Relaxed structures: amorphous Sb28Ge10Se52S10

A learned potential made each cell by melting and quenching, and DFT then relaxed it at 0 K.

A cell of the glass, with its volume free (10 Ge, 10 S, 28 Sb and 52 Se atoms), relaxed in r2SCAN+rVV10:
100
Lattice="14.3904 0 0 0 14.3904 0 0 0 14.3904" pbc="T T T"
Ge 0.465 6.05 0.325
Sb 8.363 7.8 0.386
Sb 3.398 9.688 0.37
Se 10.949 8.273 0.75
Se 2.193 13.23 0.887
Se 1.276 2.45 1.089
Se 7.932 3.897 1.28
Sb 14.052 13.834 1.314
Ge 3.014 4.08 1.367
S 13.057 5.334 1.492
Se 9.202 11.983 1.516
Se 13.013 11.49 1.728
S 2.173 6.135 1.759
Se 5.493 9.791 1.927
Se 5.471 13.798 2.21
Ge 13.9 3.459 2.344
Se 11.965 2.096 2.393
Se 4.405 3.38 3.125
Ge 11.367 7.864 3.069
Sb 5.742 5.738 3.167
Sb 7.859 14.046 3.329
Se 13.703 8.023 3.397
Se 10.441 5.724 3.548
Se 2.23 10.967 3.642
Sb 4.962 11.685 3.736
Se 0.064 13.981 3.912
Se 7.515 8.168 4.001
Se 0.357 3.83 4.528
Se 10.622 9.591 4.514
Se 7.684 11.914 4.723
Sb 12.56 1.304 4.814
Sb 1.968 1.694 4.806
Se 3.885 6.667 4.848
Se 10.691 13.822 4.911
Se 7.19 4.565 4.98
Ge 8.7 6.394 5.006
Sb 13.162 10.034 4.954
Sb 5.201 8.812 5.414
Se 7.146 1.125 5.686
Sb 1.825 11.952 5.959
Se 10.313 2.972 6.137
Se 3.922 13.666 6.064
Ge 9.424 0.794 6.43
S 3.474 2.921 6.635
S 2.957 9.958 6.914
Se 0.627 1.04 7.033
Se 12.596 5.289 7.078
S 9.336 6.844 7.088
Se 13.973 8.782 7.146
Sb 8.553 9.203 7.365
Sb 6.74 13.426 7.422
Sb 1.387 3.86 7.734
Se 10.723 10.672 7.72
Sb 5.069 5.535 7.802
Se 5.772 8.027 7.827
S 2.647 6.218 8.071
Sb 3.119 0.688 8.216
Ge 11.237 3.754 8.237
Sb 12.141 7.508 8.461
Se 9.184 14.18 8.512
Ge 3.55 10.741 8.946
S 5.806 0.702 9.108
Se 5.873 11.082 9.145
Se 2.134 12.579 9.355
Se 12.385 2.241 9.621
Se 9.383 4.338 9.579
Se 12.642 12.853 9.731
S 8.564 8.837 9.782
Se 14.251 6.909 9.992
Se 2.118 3.258 10.129
Sb 14.002 10.633 10.211
Sb 9.99 10.837 10.187
Se 5.387 5.765 10.438
Se 2.841 9.023 10.447
Sb 2.738 5.828 10.587
Sb 10.058 2.187 10.984
Sb 5.372 13.504 11.064
Se 11.895 9.323 11.191
Sb 5.278 8.889 11.509
Ge 13.204 13.447 11.972
Se 7.212 3.079 12.137
Se 0.285 0.876 12.166
Sb 13.023 6.448 12.207
Se 7.695 13.464 12.254
Se 4.151 1.081 12.38
Se 14.376 11.475 12.7
Sb 2.248 13.56 12.672
Se 0.471 4.627 12.841
S 8.728 6.428 12.771
Se 4.431 11.145 12.834
Se 8.073 9.735 13.041
Se 10.938 3.439 13.126
Se 11.356 13.916 13.358
Ge 8.757 4.307 13.511
Se 4.372 7.566 13.608
Se 4.335 4.249 13.829
S 14.297 7.975 13.789
Sb 11.163 11.41 14.264
Sb 7.026 11.84 14.316
Sb 6.044 2.336 14.365

A cell of the glass, with its volume free (10 Ge, 10 S, 28 Sb and 52 Se atoms), relaxed in r2SCAN+rVV10:
100
Lattice="14.5 0 0 0 14.5 0 0 0 14.5" pbc="T T T"
Se 10.009 11.206 0.09
Se 4.222 7.437 0.488
Se 3.485 2.752 0.619
Se 13.016 8.818 0.578
Sb 3.389 12.357 0.562
Sb 9.493 13.725 0.672
Se 7.461 2.043 0.936
Sb 12.288 5.841 0.904
Se 11.148 3.453 1.232
S 5.427 11.201 1.378
Sb 5.153 0.973 1.469
Se 1.672 10.718 1.785
Se 7.92 5.368 1.985
Sb 1.294 2.533 2.156
Se 11.463 14.255 2.202
S 14.302 5.423 2.368
Se 7.913 8.849 2.394
Sb 2.631 7.876 2.511
Se 1.147 14.445 2.559
Ge 7.77 3.232 2.979
Se 7.961 12.739 3.417
S 3.537 5.732 3.618
Ge 8.061 6.913 3.749
Se 4.367 9.223 3.92
Se 11.02 10.846 3.886
Se 4.146 13.382 4.139
S 9.538 2.659 4.197
Sb 12.887 4.807 4.295
Sb 10.342 13.337 4.348
Se 6.01 2.6 4.423
Sb 8.535 10.313 4.436
Ge 2.222 0.151 4.664
Se 13.41 2.253 4.692
Ge 4.595 7.121 4.939
Se 10.152 7.285 4.851
Se 0.232 10.105 4.87
Sb 13.736 12.476 5.058
Se 2.754 2.431 5.155
S 6.673 6.444 5.455
Sb 7.985 1.392 5.73
Se 0.316 5.419 5.962
Ge 0.624 3.076 6.106
Sb 5.248 12.148 6.126
Sb 12.784 9.374 6.469
Se 0.972 13.822 6.459
S 3.443 7.26 6.866
Se 3.146 11.138 7.248
Se 10.976 0.875 7.336
Sb 9.463 6.186 7.252
S 11.244 4.458 7.393
Se 12.712 11.856 7.391
Se 6.603 9.288 7.526
Se 8.738 12.109 7.479
Se 5.593 14.344 7.549
Se 7.743 3.19 7.589
Ge 4.259 9.131 7.851
Se 0.054 8.513 8.137
S 0.397 2.457 8.234
Se 4.2 3.346 8.473
Sb 10.011 2.782 8.784
Se 10.892 7.897 8.756
Ge 7.175 13.176 8.941
Sb 10.475 13.364 9.003
Sb 13.156 6.575 9.09
Ge 2.056 3.558 9.325
Sb 4.356 6.058 9.626
Se 1.735 5.855 9.781
Se 7.843 6.101 9.917
Sb 0.713 12.774 10.022
S 8.512 0.007 10.144
Se 3.796 8.787 10.154
Sb 6.751 9.431 10.206
Se 5.757 11.892 10.356
Sb 3.362 0.665 10.488
Se 13.333 14.48 10.665
Se 9.276 10.455 10.799
Sb 6.715 3.93 11.029
S 14.006 10.895 10.992
Se 1.887 2.543 11.428
Sb 10.025 5.551 11.353
Se 13.595 7.335 11.698
Se 5.584 1.099 11.873
Se 12.372 3.549 12.008
Se 4.877 5.374 12.121
Se 2.144 13.532 12.089
Sb 12.393 12.545 12.158
Se 8.646 3.887 12.784
Sb 11.725 8.949 12.81
Se 3.599 10.861 12.926
Sb 8.034 11.405 12.86
Se 10.915 0.433 13.183
Sb 14.105 5.078 13.189
Se 7.025 9 13.295
Se 10.016 7.121 13.448
Se 5.642 14.119 13.69
Ge 12.235 2.254 14.05
Sb 0.515 10.261 13.961
Se 0.108 2.11 14.267
Se 13.904 12.585 14.279
Ge 4.99 9.578 14.365

A cell of the glass, with its volume free (10 Ge, 10 S, 28 Sb and 52 Se atoms), relaxed in r2SCAN+rVV10:
100
Lattice="14.5754 0 0 0 14.5754 0 0 0 14.5754" pbc="T T T"
Se 5.187 6.11 0.055
S 6.244 0.47 0.169
Sb 1.46 0.467 0.318
Sb 12.869 8.544 0.288
S 6.831 9.199 0.265
Se 14.095 3.906 0.366
Se 12.199 0.294 0.584
Sb 8.407 1.548 0.794
Ge 12.331 5.366 1.036
Se 8.146 12.261 1.319
Se 10.854 3.597 1.707
Se 2.215 10.637 1.952
Se 10.165 9.105 2.146
Se 3.252 0.499 2.28
Se 13.038 7.078 2.486
Sb 11.158 11.452 2.54
Sb 7.684 9.991 2.573
Sb 0.395 12.272 2.78
Se 7.06 2.186 2.942
Se 4.396 8.201 3.057
S 7.572 6.621 3.352
Se 14.03 0.902 3.517
Se 10.72 0.505 3.588
Se 13.313 10.464 3.674
Se 5.342 11.937 3.8
Ge 1.757 0.44 4.08
Se 1.275 6.97 4.331
Sb 3.324 10.337 4.266
Sb 9.062 2.263 4.585
Sb 9.654 5.869 4.609
Ge 5.803 7.142 4.607
Se 9.536 11.471 4.613
Se 12.957 4.303 4.676
S 1.544 12.905 4.922
Se 4.737 0.454 5.427
Ge 10.105 13.647 5.367
Se 1.965 2.372 5.512
Se 4.761 5.236 5.599
Sb 13.937 2.169 5.789
Se 10.626 7.988 5.754
Sb 13.946 6.287 6.045
Ge 2.699 6.341 6.096
Sb 5.881 12.819 6.207
Se 6.635 8.677 6.27
Se 8.389 0.381 6.36
Se 12.045 13.189 6.632
Se 8.492 5.102 6.746
Se 3.08 8.383 7.248
Se 1.205 5.059 7.447
Se 3.988 11.556 7.48
Sb 4.135 1.628 7.642
Se 13.196 9.976 7.621
Sb 10.435 2.956 7.83
Sb 9.036 7.824 7.768
Se 9.104 10.64 7.799
Ge 11.357 11.372 8.044
Ge 5.237 8.004 8.156
Se 2.126 0.204 8.49
Se 11.848 4.804 8.937
S 5.68 0.085 8.992
Se 5.631 5.895 9.13
Se 11.585 0.958 9.335
Se 8.38 2.764 9.413
Sb 13.347 8.161 9.542
Sb 3.846 13.128 9.528
Sb 9.131 0.29 9.748
Se 5.867 9.445 9.886
Se 1.953 3.477 10.136
Se 10.789 7.994 10.176
S 11.27 11.938 10.227
Se 2.166 7.418 10.561
Sb 13.117 3.244 10.683
Sb 9.491 10.297 10.766
Sb 5.55 7.26 11.41
S 13.828 9.664 11.458
Sb 3.185 1.773 11.649
Se 13.734 5.606 11.675
Se 5.405 3.176 11.781
Sb 1.679 5.278 12.011
Se 14.569 0.718 12.102
S 7.919 6.933 12.055
Ge 1.173 8.771 12.246
Sb 1.465 12.474 12.196
Se 9.044 0.162 12.404
Se 6.496 11.725 12.372
Sb 6.5 14.381 12.389
Se 11.129 2.989 12.452
Se 2.865 10.324 12.7
Sb 12.618 13.826 12.8
S 10.098 10.449 13.241
S 3.051 13.577 13.731
Se 8.059 3.703 13.878
Se 11.316 6.659 13.903
Ge 8.053 10.927 13.95
Se 2.472 2.72 13.954
Se 14.157 11.995 13.954
Se 0.717 7.618 14.284
Sb 5.466 3.474 14.371
Ge 12.173 2.557 14.519
Sb 7.729 6.594 14.496

A cell of the glass, with its volume free (10 Ge, 10 S, 28 Sb and 52 Se atoms), relaxed in r2SCAN+rVV10:
100
Lattice="14.4614 0 0 0 14.4614 0 0 0 14.4614" pbc="T T T"
Se 5.591 6.987 0.148
Sb 2.157 12.876 0.078
Se 12.334 4.626 0.64
Sb 3.724 8.877 0.723
Se 8.376 10.22 0.655
Se 14.192 13.881 0.678
Se 8.974 3.081 0.784
Se 5.004 1.939 1.011
Se 1.48 3.111 0.973
S 1.15 6.75 1.043
Se 1.256 10.545 1.036
S 12.008 10.724 1.208
Sb 6.53 4.039 1.462
Ge 6.487 11.344 1.612
Sb 10.079 12.009 1.879
Se 6.92 13.646 1.951
Sb 13.641 3.104 2.244
Sb 9.22 8.043 2.315
Sb 3.229 2.434 2.842
Se 12.742 8.185 2.908
Ge 0.227 6.845 3.043
Se 6.751 7.544 3.06
Sb 10.025 0.694 3.31
S 4.213 4.773 3.257
Se 3.199 13.512 3.253
Sb 2.318 10.634 3.435
S 7.498 3.52 3.702
S 5.921 10.744 3.694
Se 12.027 13.591 3.955
Se 2.045 7.962 4.085
Se 14.039 4.843 4.159
Se 9.793 9.754 4.24
Sb 5.611 13.174 4.189
Se 0.129 11.628 4.343
Se 11.023 2.823 4.398
Se 9.754 6.086 4.466
Se 0.4 1.102 4.696
Ge 5.694 4.137 4.811
Sb 11.512 7.954 5.173
Se 8.627 0.209 5.483
Sb 7.638 7.404 5.479
Sb 1.457 13.421 5.708
Se 5.202 2.071 5.937
Se 2.103 4.297 6.158
S 5.945 5.786 6.289
Ge 9.874 2.058 6.35
Sb 11.461 13.254 6.515
Sb 0.255 2.53 6.906
Se 14.371 7.211 6.987
Sb 2.491 7.349 7.027
Se 2.469 10.073 6.995
Se 8.529 3.705 7.234
Ge 3.512 2.88 7.402
Sb 13.957 9.975 7.46
Se 13.893 13.038 7.562
Se 11.514 1.103 7.775
Se 11.985 5.072 7.76
Se 4.659 12.917 7.828
Se 5.855 9.204 7.916
S 2.105 1.237 8.004
Se 11.287 9.599 8.002
Se 8.586 11.748 7.998
Ge 6.769 13.006 8.92
Sb 4.027 10.642 9.028
Se 7.476 0.734 9.289
Se 4.565 3.827 9.263
Sb 10.15 4.109 9.341
Se 8.909 6.41 9.453
Sb 13.557 6.01 9.626
Sb 7.772 9.859 9.624
Se 2.421 7.264 9.733
Se 0.602 3.858 9.903
Sb 11.812 11.364 9.86
Se 14.191 10.195 10.068
Ge 2.696 4.959 10.218
Se 5.847 7.194 10.803
Sb 1.158 13.504 10.779
Se 6.454 11.716 10.947
Sb 8.907 14.18 11.31
Se 13.189 14.357 11.29
Se 11.962 4.946 11.576
Ge 7.835 6.114 11.564
Sb 11.134 7.56 11.676
S 10.176 1.783 11.88
Se 6.963 3.929 11.951
Se 10.553 10.524 11.95
Se 2.141 0.919 12.375
Se 3.217 4.765 12.525
S 1.465 11.744 12.451
Ge 4.384 6.835 12.637
Se 2.794 8.576 12.789
Se 7.107 0.418 13.043
Ge 8.411 2.416 13.098
S 9.149 7.013 13.121
Sb 14.208 1.319 13.298
Se 12.788 8.094 13.608
Sb 12.455 12.024 13.618
Sb 14.114 5.866 13.664
Se 4.93 11.081 14.322
Se 10.56 13.672 14.322

A cell of the glass, with its volume free (10 Ge, 10 S, 28 Sb and 52 Se atoms), relaxed in r2SCAN+rVV10:
100
Lattice="14.4647 0 0 0 14.4647 0 0 0 14.4647" pbc="T T T"
Sb 5.98 13.106 0.127
Se 13.545 13.796 0.09
Se 12.351 10.014 0.15
Se 11.734 3.16 0.4
Sb 10.072 8.757 0.383
Sb 7.24 3.01 0.451
Se 6.282 10.429 0.769
Se 14.361 6.313 1.021
Se 3.09 12.02 1.337
Sb 4.379 6.276 1.363
Se 3.092 8.513 1.65
Se 8.103 0.951 1.702
Ge 13.275 4.337 1.791
Se 0.55 2.661 1.884
Se 6.784 6.949 2.199
Se 9.9 12.107 2.242
Se 5.642 3.292 2.62
Se 11.829 0.835 2.88
Sb 4.66 10.559 2.895
Sb 14.323 12.092 3.153
Se 12.46 8.905 3.348
Ge 7.047 4.945 3.535
S 9.13 4.21 3.588
Sb 10.5 6.305 3.574
S 6.194 12.648 3.615
Se 1.481 14.069 3.596
Se 1.321 6.771 3.93
Ge 11.014 13.462 3.934
Se 12.488 4.64 3.998
Ge 8.252 12.029 3.985
Sb 14.321 1.473 4.366
S 1.302 10.403 4.388
Se 8.601 9.659 4.487
Ge 14.429 8.599 4.576
Se 2.06 3.144 4.691
Sb 4.258 6.244 4.977
Se 12.712 12.384 5.222
Se 9.163 13.644 5.442
Se 4.79 8.746 5.536
S 6.471 5.333 5.678
Sb 11.075 9.51 5.786
Sb 0.821 5.059 5.879
Se 10.377 6.909 6.102
Se 3.517 12.376 6.174
Sb 7.154 8.387 6.601
Sb 5.652 13.728 6.741
Se 11.575 2.057 6.83
Se 13.915 8.366 6.911
Se 4.142 1.473 7.108
Se 3.005 5.763 7.166
Se 0.515 0.968 7.384
Sb 1.64 9.81 7.431
Se 7.084 10.824 7.637
S 0.333 11.811 7.801
Se 11.039 11.343 7.977
Sb 2.149 13.509 8.138
Sb 12.623 0.109 8.262
Ge 11.79 3.352 8.809
Se 13.36 5.147 8.762
Se 5.474 7.568 8.927
Se 9.651 4.27 9.144
Se 9.293 8.236 9.213
Se 9.225 14.413 9.208
Ge 4.84 1.298 9.345
Sb 5.093 10.22 9.257
Se 5.526 13.448 9.369
Se 6.688 2.683 9.793
Sb 9.445 11.894 9.852
Se 1.954 9.303 10.079
Se 12.496 1.706 10.376
Se 2.438 5.684 10.4
Sb 0.46 3.92 10.47
Ge 7.289 7.937 10.468
Sb 10.21 6.257 10.717
Se 12.913 9.511 10.705
S 0.451 12.986 10.822
S 3.252 1.644 10.874
Ge 0.405 10.757 11.08
Sb 7.66 0.604 11.225
Se 6.449 9.926 11.47
Se 11.288 12.727 11.682
Se 7.846 6.116 11.854
Sb 4.522 3.43 12.08
S 13.414 4.488 12.35
Ge 11.585 10.533 12.41
S 9.671 9.36 12.494
Se 4.569 12.509 12.481
Se 9.316 2.062 12.634
Sb 2.249 6.246 12.902
Sb 1.286 13.376 13.164
Se 4.81 6.762 13.261
Sb 13.113 6.781 13.258
Se 8.23 12.762 13.279
Se 0.914 10.79 13.444
S 5.508 1.739 13.675
Se 2.498 3.806 13.747
Sb 3.841 10.267 13.907
Sb 13.889 1.86 14.039
Sb 9.806 0.085 14.394
Se 10.784 6.273 14.367

A cell of the glass, with its volume free (10 Ge, 10 S, 28 Sb and 52 Se atoms), relaxed in r2SCAN+rVV10:
100
Lattice="14.4711 0 0 0 14.4711 0 0 0 14.4711" pbc="T T T"
Sb 13.354 4.342 0.505
Se 4.09 13.101 0.495
Sb 4.522 4.26 0.678
Se 9.709 7.239 0.699
Se 13.84 13.44 0.692
Se 10.96 3.295 0.858
Se 13.363 7.94 0.935
Se 6.928 10.303 0.901
Se 10.572 11.607 0.88
Sb 11.399 14.223 0.886
Sb 1.513 1.625 1.037
Se 7.936 14.198 1.087
Ge 4.953 11.373 1.746
Ge 8.369 12.003 1.792
Se 2.268 4.053 1.922
Se 5.877 6.92 2.338
Sb 10.216 5.245 2.401
Se 3.269 9.768 2.381
Sb 5.65 0.136 2.455
Se 7.96 3.926 2.586
Se 14.127 2.13 2.853
S 2.746 0.568 3.341
Sb 13.692 7.937 3.527
Sb 14.343 13.692 3.467
Se 14.397 10.942 3.571
S 5.631 12.421 3.597
Ge 4.472 8.223 3.721
Sb 11.282 11.456 3.663
S 13.375 5.432 3.753
Se 11.066 8.353 3.799
Se 11.745 14.029 3.9
Se 8.715 11.712 4.11
S 4.878 3.626 4.316
Sb 6.664 5.353 4.32
S 7.137 0.665 4.624
Sb 1.652 2.235 4.677
Se 2.885 6.785 4.727
Sb 9.514 2.57 5.453
Se 5.424 9.343 5.57
Sb 1.502 10.363 5.593
Se 3.019 12.444 5.607
Ge 5.914 2.145 5.669
Ge 12.571 5.477 5.812
Se 10.245 5.11 5.982
Se 0.078 0.576 6.126
Ge 11.165 8.714 6.165
Se 11.137 11.051 6.604
S 13.748 3.87 6.784
Se 7.516 3.397 6.928
Sb 4.342 7.291 6.896
Se 13.145 7.582 6.879
Se 4.198 1.259 7.042
Se 10.916 1.356 7.324
S 0.125 11.431 7.325
Se 9.307 7.926 7.375
Sb 1.603 13.396 7.523
Se 7.763 13.868 7.749
Sb 8.337 10.292 7.871
Ge 12.259 3.054 8.274
Se 2.476 8.358 8.28
Se 4.126 4.757 8.854
Sb 1.9 3.368 9.007
Sb 5.661 0.117 9.108
Se 4.646 12.172 9.088
Se 12.549 13.332 9.188
Se 6.662 8.691 9.286
Se 11.223 4.858 9.398
Sb 12.015 10.807 9.383
Sb 9.264 13.912 9.909
Se 13.518 2.103 10.037
S 9.566 10.95 9.975
Se 9.09 2.133 10.243
S 0.909 5.259 10.226
Sb 2.949 6.678 10.301
Sb 8.071 6.283 10.622
Se 1.438 11.831 10.633
Se 2.597 1.557 10.866
Se 6.129 3.162 10.964
Se 9.978 7.956 11.393
Sb 11.369 3.304 11.516
Sb 3.85 12.314 11.573
Se 7.252 13.687 11.654
Sb 13.217 13.774 11.709
Sb 6.749 9.504 11.805
Se 0.436 8.151 11.958
Ge 4.074 2.895 12.107
Se 4.214 9.807 12.159
Se 12.571 11.163 12.204
Ge 0.415 10.497 12.263
S 9.11 4.668 12.437
Sb 7.717 1.694 12.457
Se 6.364 7.021 12.454
Se 12.628 5.634 12.733
Se 10.921 14.46 12.667
Se 3.134 4.884 12.987
Ge 10.39 6.39 13.115
Se 14.316 2.544 13.496
Se 4.662 1.784 14.139
Se 1.368 10.734 14.391
Sb 1.335 8.142 14.466
